Relaxed surfaces of Rh14Sn9Cu6 (C2/m)

Miller indices refer to the conventional cell with roughly a = 7.6 Å, b = 13.1 Å, c = 9.3 Å, beta = 105.7°. A slab's termination, or an adsorbate's site, needn't be the most stable one. Unless it was free, the lattice is the bulk crystal's, which may come from another functional.

A (001) slab with H added as an adsorbate (6 Cu, 1 H, 14 Rh and 9 Sn atoms), relaxed in RPBE with the first 19 atoms held:
30
Lattice="7.7108 0 0 -3.8475 6.6823 0 0 0 23.4571" pbc="T T F"
Rh 0.006 4.459 6.287
Sn 2.553 0.031 6.832
Sn 6.417 2.209 6.891
Sn 2.603 4.462 6.892
Rh 5.139 0.019 7.818
Rh 1.301 2.216 7.814
Rh 5.137 4.466 7.819
Cu 7.702 0.006 8.553
Cu 3.864 2.242 8.555
Cu 0.01 4.456 8.774
Rh 2.555 0.036 9.549
Rh 6.415 2.206 9.612
Rh 2.609 4.459 9.613
Sn 1.291 2.233 10.479
Sn -2.537 4.476 10.479
Sn 1.271 6.672 10.478
Rh 7.684 0.006 11.344
Rh 3.877 2.26 11.345
Rh 0.027 4.43 11.408
Cu 2.561 0.029 12.192
Cu -1.271 2.224 12.379
Cu 2.585 4.449 12.381
Rh -2.548 4.455 13.148
Rh 1.297 6.674 13.147
Rh 1.249 2.305 13.245
Sn 3.975 2.262 14.046
Sn 3.79 6.611 14.046
Sn -0.012 4.501 14.13
Rh 2.499 0.142 14.699
H 1.63 1.668 14.871

A (001) slab with C added as an adsorbate (1 C, 6 Cu, 14 Rh and 9 Sn atoms), relaxed in RPBE with the first 19 atoms held:
30
Lattice="7.7108 0 0 -3.8475 6.6823 0 0 0 23.4571" pbc="T T F"
Rh 0.006 4.459 6.287
Sn 2.553 0.031 6.832
Sn 6.417 2.209 6.891
Sn 2.603 4.462 6.892
Rh 5.139 0.019 7.818
Rh 1.301 2.216 7.814
Rh 5.137 4.466 7.819
Cu 7.702 0.006 8.553
Cu 3.864 2.242 8.555
Cu 0.01 4.456 8.774
Rh 2.555 0.036 9.549
Rh 6.415 2.206 9.612
Rh 2.609 4.459 9.613
Sn 1.291 2.233 10.479
Sn -2.537 4.476 10.479
Sn 1.271 6.672 10.478
Rh 7.684 0.006 11.344
Rh 3.877 2.26 11.345
Rh 0.027 4.43 11.408
Cu 2.547 0.09 12.191
Cu 6.346 2.076 12.308
Cu 2.715 4.482 12.434
C -0.494 3.602 13.144
Rh 1.107 2.479 13.232
Rh -2.259 4.403 13.22
Rh 1.283 6.645 13.186
Sn -0.002 0.028 14.045
Sn 3.894 2.321 14.059
Rh 2.576 0.142 14.677
Sn 0.465 4.804 14.946

A (001) slab with C added as an adsorbate (1 C, 6 Cu, 14 Rh and 9 Sn atoms), relaxed in RPBE with the first 19 atoms held:
30
Lattice="7.7108 0 0 -3.8475 6.6823 0 0 0 23.4571" pbc="T T F"
Rh 0.006 4.459 6.287
Sn 2.553 0.031 6.832
Sn 6.417 2.209 6.891
Sn 2.603 4.462 6.892
Rh 5.139 0.019 7.818
Rh 1.301 2.216 7.814
Rh 5.137 4.466 7.819
Cu 7.702 0.006 8.553
Cu 3.864 2.242 8.555
Cu 0.01 4.456 8.774
Rh 2.555 0.036 9.549
Rh 6.415 2.206 9.612
Rh 2.609 4.459 9.613
Sn 1.291 2.233 10.479
Sn -2.537 4.476 10.479
Sn 1.271 6.672 10.478
Rh 7.684 0.006 11.344
Rh 3.877 2.26 11.345
Rh 0.027 4.43 11.408
Cu 2.57 0.01 12.156
Cu -1.289 2.265 12.364
Cu 2.633 4.476 12.359
Rh 5.086 0.026 13.168
Rh 1.34 2.196 13.169
Rh 5.157 4.431 13.352
Sn 7.536 0.21 14.056
Sn 3.866 2.246 14.069
Sn 0.342 4.406 14.13
Rh -1.348 6.582 14.695
C -2.083 4.963 15.069

A (001) slab with C added as an adsorbate (1 C, 6 Cu, 14 Rh and 9 Sn atoms), relaxed in RPBE with the first 19 atoms held:
30
Lattice="7.7108 0 0 -3.8475 6.6823 0 0 0 23.4571" pbc="T T F"
Rh 0.006 4.459 6.287
Sn 2.553 0.031 6.832
Sn 6.417 2.209 6.891
Sn 2.603 4.462 6.892
Rh 5.139 0.019 7.818
Rh 1.301 2.216 7.814
Rh 5.137 4.466 7.819
Cu 7.702 0.006 8.553
Cu 3.864 2.242 8.555
Cu 0.01 4.456 8.774
Rh 2.555 0.036 9.549
Rh 6.415 2.206 9.612
Rh 2.609 4.459 9.613
Sn 1.291 2.233 10.479
Sn -2.537 4.476 10.479
Sn 1.271 6.672 10.478
Rh 7.684 0.006 11.344
Rh 3.877 2.26 11.345
Rh 0.027 4.43 11.408
Cu 2.57 0.013 12.172
Cu 6.428 2.225 12.394
Cu 2.589 4.46 12.394
Rh 5.085 0 13.182
Rh 1.318 2.189 13.184
Rh -2.526 4.51 13.182
Sn 7.616 0.006 14.042
Sn 3.913 2.319 14.043
Sn 0.063 4.37 14.1
Rh 2.574 0.007 14.858
C 2.548 0.037 16.516

A (001) slab (6 Cu, 14 Rh and 9 Sn atoms), relaxed in RPBE with the first 19 atoms held:
29
Lattice="7.7108 0 0 -3.8475 6.6823 0 0 0 23.4571" pbc="T T F"
Rh 0.006 4.459 6.287
Sn 2.553 0.031 6.832
Sn 6.417 2.209 6.891
Sn 2.603 4.462 6.892
Rh 5.139 0.019 7.818
Rh 1.301 2.216 7.814
Rh 5.137 4.466 7.819
Cu 7.702 0.006 8.553
Cu 3.864 2.242 8.555
Cu 0.01 4.456 8.774
Rh 2.555 0.036 9.549
Rh 6.415 2.206 9.612
Rh 2.609 4.459 9.613
Sn 1.291 2.233 10.479
Sn -2.537 4.476 10.479
Sn 1.271 6.672 10.478
Rh 7.684 0.006 11.344
Rh 3.877 2.26 11.345
Rh 0.027 4.43 11.408
Cu 2.573 0.01 12.185
Cu 6.428 2.223 12.403
Cu 2.592 4.46 12.402
Rh 1.282 2.253 13.144
Rh -2.558 4.445 13.141
Rh 1.31 6.679 13.141
Sn 7.691 0.005 14.064
Sn 3.878 2.255 14.066
Sn 0.027 4.435 14.126
Rh 2.576 0.008 14.671
